Relaxed structures from a DFT study of a Se vacancy near the interface of amorphous HfO2 on monolayer WSe2

They can include metastable forms and reference structures, such as a clean host or a free molecule. Learned potentials proposed many of the starting structures, and made any amorphous part.

A periodic cell (H8Hf50O104Se31W16, charge -4), relaxed in r2SCAN+rVV10:
209
Lattice="13.1978 0 0 0 11.4296 0 0 0 20.1295" pbc="T T T"
Se 5.293 0.701 1.361
Se 6.959 3.527 1.506
Se 10.401 3.573 1.521
Se 5.238 6.418 1.483
Se 8.766 6.414 1.489
Se 10.374 9.18 1.548
Se 8.647 0.633 1.552
Se 11.955 0.656 1.597
Se 0.328 3.541 1.565
Se 3.635 3.476 1.609
Se 3.553 9.315 1.639
Se 7.024 9.304 1.557
Se 1.999 0.609 1.652
Se 1.843 6.34 1.656
Se 0.259 9.137 1.653
W 8.673 2.592 3.145
W 6.964 5.514 3.105
W 5.328 2.421 3.203
W 3.655 5.453 3.208
W 10.538 5.477 3.182
W 5.286 8.319 3.156
W 8.735 8.326 3.201
W 10.315 11.1 3.237
W 6.824 11.282 3.197
W 1.975 2.551 3.267
W 11.942 2.567 3.261
W 0.173 5.34 3.32
W 1.93 8.27 3.289
W 0.322 11.09 3.302
W 3.831 11.248 3.254
W 11.828 8.23 3.385
Se 7.006 3.575 4.744
Se 8.615 0.7 4.833
Se 3.689 3.518 4.844
Se 10.245 3.586 4.837
Se 5.344 6.424 4.795
Se 8.668 6.358 4.775
Se 6.98 9.281 4.796
Se 2.053 0.626 4.916
Se 11.898 0.671 4.947
Se 1.975 6.324 4.894
Se 3.679 9.263 4.881
Se 0.362 3.502 4.973
Se 0.337 9.211 4.986
Se 10.237 9.274 4.986
Se 5.42 0.749 5.121
Se 11.906 6.386 5.081
H 3.052 5.96 6.904
H 5.949 6.605 6.999
H 8.495 7.156 7.23
O 5.465 3.452 7.267
H 0.402 0.339 7.473
O 3.557 6.111 7.727
O 0.986 2.065 7.779
O 10.97 2.554 7.808
O 0.148 10.878 7.765
O 6.19 6.303 7.896
Hf 5.993 1.69 7.96
O 8.428 7.745 8.003
O 2.833 9.387 8.229
O 4.061 0.961 8.308
O 7.99 1.364 8.456
Hf 12.714 3.126 8.59
O 13.119 5.014 8.572
O 1.061 7.667 8.566
Hf 5.032 4.696 8.712
O 11.962 8.651 8.938
O 6.057 11.132 8.937
Hf 2.432 1.888 9.087
O 3.207 3.79 9.148
O 10.711 6.393 9.058
Hf 3.012 7.507 9.114
Hf 0.69 9.653 9.118
Hf 9.93 2.042 9.32
Hf 10.039 8.258 9.308
Hf 4.105 10.482 9.297
O 5.039 8.525 9.357
Hf 6.863 7.484 9.47
O 8.782 3.761 9.613
Hf 12.765 6.688 9.582
O 5.858 2.909 9.676
O 9.879 11.241 9.689
O 2.132 11.402 9.832
O 8.145 9.21 9.879
Hf 7.812 11.244 9.881
O 11.84 1.338 10.139
O 0.882 2.923 10.223
O 6.514 5.504 10.2
O 4.089 6.039 10.227
O 11.299 3.624 10.341
Hf 9.94 5.181 10.618
O 1.655 6.241 10.621
O 8.828 7.036 10.74
O 2.268 9.041 10.653
O 13.067 10.566 10.935
Hf 7.291 3.319 11.008
Hf 2.399 4.366 10.988
O 8.368 1.455 11.093
O 3.212 2.123 11.136
O 13.141 8.015 11.221
O 10.519 9 11.233
Hf 11.186 11.144 11.264
O 11.593 6.056 11.427
O 4.317 10.758 11.366
O 6.422 7.849 11.601
O 7.071 10.504 11.704
Hf 12.669 2.655 11.759
Hf 5.257 6.076 11.902
Hf 1.704 10.961 11.857
O 8.872 4.344 12.136
Hf 8.476 8.767 12.081
Hf 1.752 7.731 12.156
O 6.292 1.917 12.335
Hf 4.392 1.275 12.441
O 0.906 4.212 12.375
O 3.788 4.679 12.388
O 6.355 4.451 12.523
O 3.854 7.803 12.477
O 11.214 1.308 12.572
Hf 5.314 9.371 12.631
O 0.746 1.218 12.65
Hf 11.724 7.65 12.684
O 9.371 10.654 12.903
Hf 7.643 0.518 13.157
O 1.382 9.463 13.187
O 11.79 3.712 13.3
O 2.948 0.152 13.367
O 9.761 8.061 13.54
O 0.458 7.038 13.586
O 7.194 8.942 13.734
O 5.601 11.284 13.651
O 8.604 2.236 13.812
O 11.971 9.45 13.791
Hf 7.864 4.213 13.943
O 3.684 2.465 13.997
Hf 0.035 5.024 14.112
O 7.989 6.214 14.149
O 5.263 6.302 14.086
Hf 10.578 2.386 14.206
O 11.441 6.185 14.168
Hf 4.286 4.347 14.427
Hf 1.857 1.51 14.477
O 2.692 5.591 14.576
O 4.85 8.99 14.646
O 0.648 3.081 14.809
Hf 10.255 9.962 14.813
O 7.673 0.039 15.141
O 10.63 0.547 15.051
O 6.238 3.838 15.066
O 9.614 4.251 15.148
Hf 6.664 7.558 15.144
Hf 9.761 6.475 15.206
Hf 0.367 9.324 15.171
Hf 3.545 7.274 15.263
O 1.173 11.244 15.453
Hf 5.602 10.751 15.624
O 2.201 8.644 15.756
O 10.203 8.291 16.022
O 11.469 2.607 16.088
O 13.149 5.134 16.115
O 11.955 10.134 16.256
O 5.217 7.114 16.449
O 2.262 2.091 16.467
O 4.21 3.991 16.524
O 7.961 6.858 16.502
O 13.134 7.824 16.646
O 6.036 1.135 16.729
O 6.668 9.393 16.654
O 3.968 11.103 16.803
O 8.093 2.858 16.87
Hf 0.22 3.2 16.893
O 9.548 10.646 16.872
Hf 11.408 0.573 17.035
Hf 8.217 0.774 17.039
Hf 6.168 3.396 17.084
O 10.199 5.811 17.119
O 2.976 6.533 17.059
Hf 10.073 3.718 17.264
Hf 1.925 0.134 17.417
O 0.053 1.183 17.584
Hf 12.399 6.139 17.838
Hf 1.72 7.949 17.823
O 9.934 1.642 17.908
Hf 10.642 8.998 17.903
O 6.451 5.135 18.045
Hf 3.176 3.133 18.096
O 11.893 4.098 18.132
O 1.417 9.895 18.215
Hf 4.726 6.444 18.27
O 1.381 3.782 18.35
Hf 8.144 6.421 18.407
Hf 5.031 0.536 18.529
O 7.288 0.035 18.631
O 8.813 8.424 18.619
O 5.181 2.623 18.658
Hf 6.972 9.423 18.697
O 3.066 1.152 18.787
O 11.35 7.49 18.837
O 11.388 10.722 18.758
O 8.978 4.543 18.918
O 0.793 6.581 18.856
O 6.439 7.469 18.927
O 3.592 8.024 18.947
O 3.605 4.952 19.148
O 5.139 10.062 19.102
H 4.044 8.868 19.217
H 2.724 5.282 19.416
H 8.535 3.997 19.587
H 11.727 10.966 19.634

A periodic cell (H8Hf50O104Se31W16, charge -4), relaxed in r2SCAN+rVV10:
209
Lattice="13.1978 0 0 0 11.4296 0 0 0 20.1295" pbc="T T T"
Se 5.304 0.711 1.349
Se 8.704 6.423 1.352
Se 8.662 0.683 1.535
Se 6.922 3.55 1.534
Se 5.245 6.425 1.518
Se 1.985 0.651 1.623
Se 11.959 0.731 1.565
Se 3.625 3.505 1.597
Se 0.339 3.664 1.614
Se 10.332 3.675 1.599
Se 1.9 6.422 1.574
Se 0.313 9.153 1.587
Se 10.364 9.199 1.577
Se 7.05 9.315 1.574
Se 3.576 9.357 1.641
W 7.043 5.565 3.115
W 5.277 2.417 3.206
W 8.643 2.608 3.163
W 11.927 2.639 3.25
W 3.608 5.476 3.202
W 8.714 8.153 3.187
W 5.297 8.346 3.157
W 10.332 11.178 3.208
W 3.807 11.319 3.246
W 6.86 11.324 3.185
W 1.979 2.582 3.261
W 0.289 5.58 3.308
W 10.196 5.602 3.284
W 11.949 8.107 3.264
W 1.956 8.273 3.271
W 0.311 11.11 3.257
Se 6.958 3.587 4.744
Se 8.64 0.7 4.83
Se 5.323 6.434 4.771
Se 7.021 9.299 4.76
Se 2.014 0.648 4.904
Se 11.912 0.718 4.914
Se 3.664 3.546 4.854
Se 0.349 3.594 4.92
Se 10.219 3.593 4.865
Se 1.993 6.379 4.937
Se 0.298 9.211 4.922
Se 10.285 9.246 4.861
Se 3.684 9.315 4.862
Se 8.557 6.389 4.968
Se 11.835 6.352 5.043
Se 5.427 0.744 5.122
H 3.033 5.9 6.94
H 5.933 6.604 7.002
O 5.453 3.444 7.267
H 8.496 7.141 7.256
H 0.413 0.327 7.452
O 3.562 6.097 7.734
O 0.16 10.865 7.742
O 0.992 2.068 7.766
O 10.978 2.545 7.801
O 6.185 6.302 7.895
Hf 5.997 1.686 7.954
O 8.428 7.744 8.019
O 2.839 9.38 8.222
O 4.064 0.956 8.3
O 7.995 1.356 8.449
Hf 12.72 3.126 8.58
O 13.122 5.015 8.562
O 1.066 7.663 8.562
Hf 5.038 4.69 8.716
O 11.966 8.648 8.935
O 6.06 11.129 8.936
Hf 2.435 1.884 9.079
O 3.212 3.785 9.149
O 10.713 6.391 9.057
Hf 3.017 7.503 9.116
Hf 0.695 9.65 9.108
Hf 9.935 2.035 9.312
Hf 10.041 8.255 9.315
Hf 4.108 10.479 9.292
O 5.041 8.523 9.356
Hf 6.863 7.479 9.474
O 8.789 3.754 9.609
Hf 12.768 6.686 9.578
O 5.868 2.898 9.671
O 9.883 11.23 9.683
O 2.133 11.396 9.822
O 8.147 9.205 9.888
Hf 7.816 11.239 9.88
O 11.842 1.329 10.134
O 0.884 2.917 10.214
O 6.524 5.495 10.198
O 4.1 6.039 10.227
O 11.305 3.618 10.332
Hf 9.945 5.175 10.616
O 1.662 6.236 10.616
O 2.272 9.034 10.647
O 8.835 7.031 10.746
O 13.073 10.559 10.926
Hf 7.299 3.311 11.006
Hf 2.402 4.358 10.987
O 8.375 1.448 11.088
O 3.213 2.113 11.13
O 13.144 8.008 11.218
O 10.525 8.994 11.236
Hf 11.192 11.137 11.259
O 11.599 6.047 11.424
O 4.315 10.753 11.362
O 6.424 7.843 11.602
O 7.069 10.5 11.703
Hf 12.672 2.647 11.751
Hf 1.71 10.955 11.85
Hf 5.264 6.068 11.904
O 8.877 4.336 12.132
Hf 8.478 8.764 12.083
Hf 1.754 7.725 12.153
O 6.296 1.909 12.329
Hf 4.395 1.269 12.437
O 0.909 4.202 12.369
O 3.794 4.669 12.383
O 6.362 4.442 12.519
O 3.854 7.797 12.48
O 0.751 1.211 12.642
O 11.219 1.299 12.566
Hf 5.315 9.367 12.629
Hf 11.727 7.642 12.683
O 9.372 10.647 12.902
Hf 7.645 0.511 13.156
O 1.385 9.458 13.181
O 11.791 3.704 13.292
O 2.951 0.146 13.363
O 9.764 8.057 13.543
O 0.461 7.027 13.58
O 5.601 11.279 13.648
O 7.196 8.939 13.733
O 8.609 2.227 13.806
O 11.977 9.441 13.789
Hf 7.87 4.205 13.941
O 3.687 2.458 13.992
Hf 0.034 5.015 14.106
O 7.992 6.206 14.146
O 5.268 6.294 14.082
Hf 10.583 2.376 14.2
O 11.441 6.177 14.165
Hf 4.289 4.34 14.425
Hf 1.859 1.504 14.472
O 2.697 5.584 14.569
O 4.853 8.986 14.642
O 0.648 3.072 14.803
Hf 10.263 9.952 14.811
O 10.64 0.536 15.043
O 7.669 0.037 15.139
O 6.242 3.83 15.061
O 9.619 4.244 15.143
Hf 6.67 7.553 15.143
Hf 9.761 6.47 15.207
Hf 0.371 9.319 15.168
Hf 3.549 7.271 15.252
O 1.175 11.24 15.448
Hf 5.601 10.746 15.621
O 2.209 8.642 15.748
O 10.216 8.283 16.023
O 11.473 2.595 16.081
O 13.151 5.124 16.108
O 11.962 10.127 16.257
O 5.218 7.111 16.441
O 2.265 2.085 16.462
O 4.214 3.982 16.518
O 7.967 6.864 16.5
O 13.145 7.811 16.632
O 6.037 1.127 16.732
O 6.666 9.391 16.655
O 3.97 11.098 16.801
O 8.095 2.845 16.855
Hf 0.222 3.193 16.888
O 9.551 10.64 16.861
Hf 11.412 0.565 17.029
Hf 8.218 0.764 17.038
O 2.979 6.528 17.048
Hf 6.173 3.386 17.079
O 10.201 5.802 17.117
Hf 10.076 3.709 17.255
Hf 1.927 0.128 17.412
O 0.056 1.176 17.582
Hf 12.398 6.133 17.825
Hf 1.723 7.941 17.813
O 9.937 1.633 17.903
Hf 10.631 8.993 17.907
O 6.451 5.129 18.036
Hf 3.179 3.126 18.09
O 11.896 4.091 18.124
O 1.417 9.887 18.204
O 1.384 3.773 18.346
Hf 4.726 6.44 18.259
Hf 8.14 6.404 18.414
Hf 5.033 0.531 18.529
O 7.293 0.025 18.634
O 8.809 8.421 18.617
O 5.183 2.619 18.656
Hf 6.965 9.413 18.697
O 3.069 1.146 18.783
O 0.796 6.569 18.844
O 11.358 7.488 18.829
O 11.381 10.716 18.759
O 8.974 4.517 18.899
O 6.432 7.461 18.924
O 3.59 8.015 18.946
O 3.604 4.95 19.136
O 5.136 10.058 19.101
H 4.041 8.859 19.22
H 2.715 5.278 19.377
H 8.555 3.975 19.587
H 11.701 10.968 19.639

A periodic cell (H8Hf50O104Se31W16, charge -3, net moment 1 μB), relaxed in r2SCAN+rVV10:
209
Lattice="13.1978 0 0 0 11.4296 0 0 0 20.1295" pbc="T T T"
Se 5.301 0.731 1.356
Se 8.66 0.677 1.547
Se 6.972 3.551 1.503
Se 5.273 6.443 1.499
Se 8.739 6.449 1.451
Se 10.371 9.203 1.548
Se 2.019 0.661 1.633
Se 11.966 0.725 1.565
Se 3.66 3.51 1.604
Se 0.36 3.62 1.591
Se 10.389 3.664 1.569
Se 1.909 6.392 1.62
Se 0.304 9.171 1.617
Se 3.599 9.341 1.621
Se 7.049 9.343 1.554
W 7.008 5.528 3.114
W 5.348 2.462 3.201
W 8.674 2.633 3.153
W 3.671 5.482 3.206
W 10.379 5.604 3.231
W 8.722 8.284 3.187
W 5.325 8.357 3.155
W 10.348 11.139 3.208
W 3.833 11.272 3.247
W 6.827 11.325 3.19
W 1.999 2.595 3.262
W 11.958 2.626 3.254
W 0.311 5.446 3.342
W 11.873 8.184 3.301
W 1.976 8.293 3.268
W 0.338 11.134 3.267
Se 8.641 0.714 4.816
Se 3.706 3.547 4.847
Se 7.014 3.592 4.766
Se 10.264 3.62 4.847
Se 8.639 6.395 4.847
Se 5.362 6.453 4.786
Se 7.012 9.328 4.79
Se 2.055 0.659 4.899
Se 11.92 0.709 4.919
Se 2.033 6.388 4.92
Se 0.342 9.23 4.932
Se 3.705 9.296 4.874
Se 10.297 9.272 4.91
Se 0.38 3.542 4.966
Se 11.923 6.388 5.049
Se 5.414 0.771 5.105
H 3.023 5.922 6.939
H 5.915 6.601 7.012
O 5.449 3.442 7.273
H 8.479 7.12 7.258
H 0.376 0.347 7.492
O 3.547 6.103 7.739
O 0.961 2.077 7.79
O 10.979 2.515 7.834
O 0.128 10.875 7.754
O 6.173 6.286 7.898
Hf 5.976 1.688 7.99
O 8.403 7.742 8
O 2.815 9.384 8.227
O 4.039 0.959 8.31
O 7.977 1.345 8.462
Hf 12.701 3.151 8.616
O 13.105 5.033 8.551
O 1.042 7.671 8.572
Hf 5.011 4.687 8.724
O 11.941 8.649 8.935
O 6.038 11.124 8.939
O 10.686 6.395 9.047
Hf 2.411 1.887 9.094
Hf 2.993 7.508 9.125
Hf 0.666 9.657 9.122
O 3.183 3.788 9.163
Hf 9.921 2.013 9.343
Hf 10.013 8.261 9.308
Hf 4.088 10.477 9.297
O 5.016 8.518 9.352
Hf 6.838 7.47 9.473
O 8.772 3.738 9.61
Hf 12.738 6.696 9.581
O 5.837 2.89 9.682
O 9.867 11.203 9.716
O 2.106 11.397 9.825
O 8.112 9.194 9.875
Hf 7.8 11.226 9.886
O 11.769 1.325 10.246
O 0.85 2.913 10.246
O 6.493 5.479 10.202
O 4.074 6.038 10.231
O 11.296 3.63 10.346
Hf 9.918 5.175 10.604
O 1.638 6.244 10.628
O 8.791 7.021 10.726
O 2.246 9.042 10.657
O 13.048 10.567 10.945
Hf 7.282 3.304 11.01
Hf 2.366 4.364 11.004
O 8.372 1.44 11.099
O 3.186 2.106 11.141
O 13.117 8.013 11.224
O 10.488 8.971 11.229
Hf 11.156 11.107 11.334
O 11.563 6.06 11.418
O 4.301 10.752 11.366
O 6.39 7.835 11.596
O 7.056 10.49 11.706
Hf 12.637 2.644 11.802
Hf 1.688 10.978 11.849
Hf 5.232 6.061 11.906
O 8.85 4.342 12.123
Hf 8.444 8.737 12.077
Hf 1.722 7.733 12.157
O 6.28 1.89 12.31
Hf 4.381 1.265 12.437
O 0.875 4.228 12.389
O 3.755 4.677 12.399
O 6.324 4.425 12.524
O 3.822 7.799 12.478
Hf 5.283 9.357 12.633
O 0.748 1.23 12.665
O 11.238 1.251 12.703
Hf 11.69 7.646 12.681
O 9.364 10.651 12.889
Hf 7.634 0.504 13.148
O 1.352 9.482 13.187
O 11.779 3.703 13.341
O 2.941 0.144 13.368
O 9.729 8.031 13.517
O 0.435 7.075 13.622
O 7.151 8.919 13.724
O 11.904 9.498 13.713
O 5.599 11.28 13.658
O 8.557 2.237 13.798
Hf 7.843 4.213 13.932
O 3.683 2.459 13.996
Hf 0.029 5.033 14.141
O 7.97 6.21 14.122
O 5.232 6.293 14.085
Hf 10.531 2.393 14.248
O 11.433 6.178 14.166
Hf 4.277 4.341 14.438
Hf 1.865 1.513 14.478
O 2.672 5.581 14.602
O 4.802 8.982 14.654
O 0.674 3.105 14.832
Hf 10.212 10.009 14.817
O 6.234 3.848 15.073
O 9.597 4.242 15.141
Hf 6.647 7.533 15.138
Hf 0.327 9.365 15.101
O 7.717 11.355 15.128
O 10.315 0.621 15.234
Hf 9.745 6.468 15.184
Hf 3.506 7.266 15.282
O 1.197 11.226 15.448
Hf 5.622 10.717 15.613
O 2.075 8.577 15.78
O 10.171 8.312 15.963
O 11.491 2.592 16.099
O 11.928 10.251 16.089
O 13.146 5.162 16.156
O 5.197 7.088 16.441
O 2.271 2.072 16.476
O 4.214 3.966 16.525
O 7.957 6.812 16.475
O 6.695 9.337 16.621
O 6.067 1.109 16.68
O 12.917 7.968 16.813
O 3.988 11.064 16.809
O 8.119 2.838 16.862
Hf 0.235 3.194 16.902
Hf 8.281 0.756 16.98
Hf 11.4 0.563 17.119
Hf 6.192 3.395 17.084
O 10.222 5.805 17.098
O 2.956 6.56 17.091
O 9.604 10.59 17.081
Hf 10.083 3.707 17.272
Hf 1.957 0.127 17.413
O 0.073 1.171 17.596
Hf 1.685 7.98 17.847
Hf 10.797 8.888 17.825
Hf 12.381 6.092 17.922
O 9.954 1.654 17.974
Hf 3.203 3.117 18.1
O 6.444 5.131 18.051
O 11.896 4.065 18.168
Hf 4.735 6.472 18.278
O 1.392 9.927 18.286
O 1.405 3.774 18.356
Hf 8.168 6.42 18.386
Hf 5.079 0.507 18.496
O 7.317 0.041 18.579
O 5.213 2.598 18.647
O 8.88 8.37 18.577
Hf 7.076 9.421 18.633
O 11.634 10.573 18.733
O 3.103 1.131 18.78
O 8.992 4.539 18.915
O 0.81 6.583 18.877
O 11.295 7.389 18.941
O 6.47 7.483 18.911
O 3.588 8.07 18.933
O 3.622 4.958 19.138
O 5.226 10.046 19.087
H 4.076 8.905 19.18
H 12.504 10.509 19.158
H 2.719 5.28 19.331
H 8.54 3.985 19.571

A periodic cell (H8Hf50O104Se31W16, charge -3, net moment 1 μB), relaxed in r2SCAN+rVV10:
209
Lattice="13.1978 0 0 0 11.4296 0 0 0 20.1295" pbc="T T T"
Se 5.277 0.737 1.361
Se 8.718 6.45 1.448
Se 8.642 0.677 1.547
Se 6.952 3.552 1.504
Se 5.252 6.441 1.506
Se 1.999 0.663 1.639
Se 11.951 0.727 1.573
Se 3.639 3.514 1.61
Se 0.343 3.623 1.597
Se 10.371 3.666 1.57
Se 1.89 6.394 1.624
Se 0.287 9.173 1.621
Se 10.353 9.201 1.551
Se 3.577 9.34 1.626
Se 7.025 9.343 1.558
W 6.989 5.529 3.116
W 5.328 2.466 3.205
W 8.656 2.634 3.152
W 3.651 5.483 3.214
W 10.356 5.607 3.232
W 8.703 8.281 3.187
W 5.303 8.357 3.16
W 10.329 11.139 3.209
W 6.806 11.328 3.191
W 1.98 2.597 3.269
W 11.94 2.629 3.258
W 0.294 5.45 3.348
W 11.856 8.182 3.303
W 1.956 8.293 3.274
W 0.321 11.135 3.273
W 3.813 11.272 3.251
Se 8.622 0.714 4.816
Se 6.998 3.593 4.765
Se 10.243 3.621 4.847
Se 8.619 6.396 4.849
Se 5.344 6.453 4.791
Se 6.994 9.33 4.79
Se 2.037 0.66 4.904
Se 11.9 0.71 4.922
Se 3.688 3.548 4.855
Se 2.014 6.39 4.928
Se 0.321 9.229 4.937
Se 3.685 9.296 4.879
Se 10.277 9.271 4.909
Se 0.359 3.543 4.972
Se 5.397 0.773 5.106
Se 11.901 6.387 5.052
H 3.035 5.907 6.94
H 5.927 6.617 7.013
O 5.468 3.446 7.268
H 8.498 7.121 7.263
H 0.403 0.338 7.486
O 3.569 6.101 7.73
O 0.15 10.863 7.739
O 0.979 2.061 7.776
O 10.975 2.535 7.808
O 6.191 6.298 7.895
Hf 5.989 1.692 7.989
O 8.426 7.744 8.005
O 2.839 9.378 8.216
O 4.057 0.956 8.302
O 7.989 1.354 8.454
O 13.115 5.014 8.55
Hf 12.712 3.127 8.597
O 1.061 7.662 8.557
Hf 5.032 4.693 8.718
O 11.961 8.644 8.928
O 6.055 11.127 8.94
Hf 2.428 1.883 9.086
O 3.207 3.783 9.147
O 10.706 6.388 9.052
Hf 3.011 7.505 9.117
Hf 0.686 9.648 9.11
Hf 9.933 2.029 9.324
Hf 10.037 8.253 9.313
Hf 4.103 10.475 9.292
O 5.038 8.518 9.355
Hf 6.86 7.478 9.475
O 8.784 3.75 9.609
Hf 12.763 6.683 9.573
O 5.854 2.895 9.68
O 9.882 11.226 9.694
O 2.126 11.392 9.817
O 8.141 9.201 9.879
Hf 7.815 11.234 9.883
O 11.829 1.33 10.162
O 0.878 2.919 10.225
O 6.513 5.492 10.196
O 4.088 6.033 10.227
O 11.302 3.62 10.338
Hf 9.939 5.174 10.614
O 1.653 6.236 10.613
O 2.27 9.031 10.642
O 8.823 7.027 10.738
O 13.071 10.56 10.928
Hf 7.299 3.309 11.01
Hf 2.395 4.361 10.987
O 8.376 1.446 11.093
O 3.206 2.106 11.131
O 13.139 8.008 11.213
O 10.518 8.987 11.23
Hf 11.188 11.13 11.279
O 11.593 6.05 11.418
O 4.307 10.753 11.363
O 6.417 7.84 11.6
O 7.067 10.497 11.702
Hf 12.665 2.649 11.768
Hf 1.711 10.963 11.846
Hf 5.254 6.065 11.901
O 8.872 4.332 12.132
Hf 1.746 7.726 12.15
Hf 8.471 8.756 12.079
O 6.294 1.905 12.327
Hf 4.393 1.273 12.439
O 0.903 4.214 12.375
O 3.785 4.668 12.386
O 6.355 4.441 12.517
O 3.847 7.797 12.475
O 0.752 1.216 12.646
O 11.227 1.288 12.604
Hf 5.307 9.366 12.622
Hf 11.719 7.643 12.674
O 9.371 10.647 12.893
Hf 7.646 0.509 13.155
O 1.383 9.465 13.176
O 11.792 3.707 13.309
O 2.952 0.146 13.365
O 9.758 8.049 13.531
O 0.453 7.058 13.599
O 5.605 11.281 13.648
O 7.187 8.936 13.729
O 8.591 2.231 13.81
O 11.956 9.467 13.75
Hf 7.856 4.205 13.939
O 3.682 2.46 13.995
Hf 0.041 5.024 14.116
O 7.986 6.207 14.133
O 5.254 6.293 14.079
Hf 10.567 2.385 14.212
O 11.443 6.179 14.163
Hf 4.273 4.344 14.428
Hf 1.857 1.503 14.469
O 2.679 5.594 14.568
O 4.842 8.986 14.638
O 0.655 3.082 14.811
Hf 10.257 9.964 14.801
O 7.686 0.007 15.144
O 10.535 0.558 15.095
O 6.229 3.838 15.063
O 9.61 4.244 15.145
Hf 6.657 7.543 15.126
Hf 0.359 9.319 15.137
Hf 9.759 6.465 15.191
Hf 3.531 7.279 15.253
O 1.175 11.233 15.443
Hf 5.608 10.74 15.611
O 2.186 8.649 15.763
O 10.188 8.291 16.002
O 11.475 2.595 16.089
O 13.15 5.13 16.122
O 11.947 10.148 16.194
O 5.206 7.11 16.433
O 2.257 2.077 16.468
O 4.2 3.984 16.521
O 7.954 6.845 16.484
O 6.669 9.376 16.643
O 6.036 1.13 16.711
O 13.106 7.842 16.659
O 3.974 11.085 16.804
O 8.093 2.855 16.872
Hf 0.219 3.188 16.89
Hf 8.226 0.772 17.029
O 9.562 10.636 16.956
Hf 11.398 0.56 17.051
Hf 6.164 3.387 17.075
O 10.201 5.811 17.111
O 2.963 6.541 17.051
Hf 10.077 3.715 17.261
Hf 1.928 0.12 17.403
O 0.053 1.163 17.586
Hf 12.399 6.128 17.844
Hf 1.709 7.961 17.818
O 9.938 1.644 17.923
Hf 10.649 8.964 17.876
O 6.438 5.128 18.04
Hf 3.173 3.12 18.09
O 11.891 4.092 18.136
Hf 4.714 6.444 18.25
O 1.385 9.905 18.248
O 1.378 3.764 18.356
Hf 8.13 6.41 18.384
Hf 5.032 0.524 18.508
O 7.281 0.033 18.617
O 8.816 8.401 18.619
O 5.179 2.611 18.654
Hf 6.982 9.416 18.664
O 3.067 1.136 18.779
O 11.466 10.662 18.765
O 8.976 4.543 18.915
O 0.803 6.578 18.854
O 6.43 7.466 18.918
O 11.352 7.476 18.855
O 3.588 8.031 18.94
O 3.589 4.956 19.137
O 5.153 10.056 19.107
H 4.058 8.872 19.193
H 2.688 5.284 19.332
H 12.262 10.635 19.313
H 8.523 3.985 19.565
